Relaxed crystal structures

BiInS (C2/m), relaxed in rev-vdW-DF2:
{"group": "C2/m", "cell": {"a": 12.64, "b": 4.12, "c": 7.74, "beta": 117.59}, "sites": [["Bi", "4i", 0.1502, 0, 0.4429], ["In", "4i", 0.1657, 0, 0.0828], ["S", "4i", 0.3887, 0, 0.1463]]}

CdSO4 (Pmn21), relaxed in rev-vdW-DF2:
{"group": "Pmn2_1", "cell": {"a": 6.579, "b": 4.728, "c": 4.762}, "sites": [["Cd", "2a", 0, 0.1404, 0], ["S", "2a", 0, 0.6644, 0.4778], ["O", "2a", 0, 0.3553, 0.4205], ["O", "2a", 0, 0.7004, 0.7887], ["O", "4b", 0.1806, 0.8052, 0.3445]]}

NaDyS2 (R-3m), relaxed in rev-vdW-DF2:
{"group": "R-3m", "cell": {"a": 3.955, "c": 19.791}, "sites": [["Na", "3a", 0, 0, 0], ["Dy", "3b", 0, 0, 0.5], ["S", "6c", 0, 0, 0.2432]]}

CsTmS2 (R-3m), relaxed in rev-vdW-DF2:
{"group": "R-3m", "cell": {"a": 4.005, "c": 23.934}, "sites": [["Cs", "3a", 0, 0, 0], ["Tm", "3b", 0, 0, 0.5], ["S", "6c", 0, 0, 0.2272]]}

SrS3 (Aea2), relaxed in rev-vdW-DF2:
{"group": "Aea2", "cell": {"a": 6.806, "b": 8.079, "c": 7.114}, "sites": [["Sr", "4a", 0, 0, 0], ["S", "4a", 0, 0, 0.4652], ["S", "8b", 0.1413, 0.1691, 0.6445]]}

SiS2 (P21/c), relaxed in rev-vdW-DF2:
{"group": "P2_1/c", "cell": {"a": 6.16, "b": 7.805, "c": 5.85, "beta": 103.61}, "sites": [["Si", "4e", 0.1245, 0.1354, 0.1205], ["S", "4e", 0.2308, 0.6079, 0.5107], ["S", "4e", 0.2558, 0.138, 0.4955]]}

Ag2TeS3 (Cc), relaxed in rev-vdW-DF2:
{"group": "Cc", "cell": {"a": 6.86, "b": 11.511, "c": 7.362, "beta": 113.18}, "sites": [["Ag", "4a", 0, 0.0617, 0], ["Ag", "4a", -0.0082, 0.2632, 0.4791], ["Te", "4a", 0.0015, 0.4052, 0.9906], ["S", "4a", 0.2161, 0.2376, 0.1388], ["S", "4a", 0.2453, 0.4487, 0.7041], ["S", "4a", 0.2682, 0.1166, 0.6713]]}

Ag2HgS2 (P21/c), relaxed in rev-vdW-DF2:
{"group": "P2_1/c", "cell": {"a": 4.141, "b": 7.945, "c": 6.623, "beta": 109.26}, "sites": [["Ag", "4e", 0.387, 0.15, 0.5973], ["Hg", "2a", 0, 0, 0], ["S", "4e", 0.1914, 0.6273, 0.2284]]}

IrSbS (Pca21), relaxed in rev-vdW-DF2:
{"group": "Pca2_1", "cell": {"a": 6.087, "b": 6.075, "c": 6.087}, "sites": [["Ir", "4a", 0.0113, 0.2326, 0], ["Sb", "4a", 0.1207, 0.6338, 0.1171], ["S", "4a", 0.1185, 0.1258, 0.3779]]}
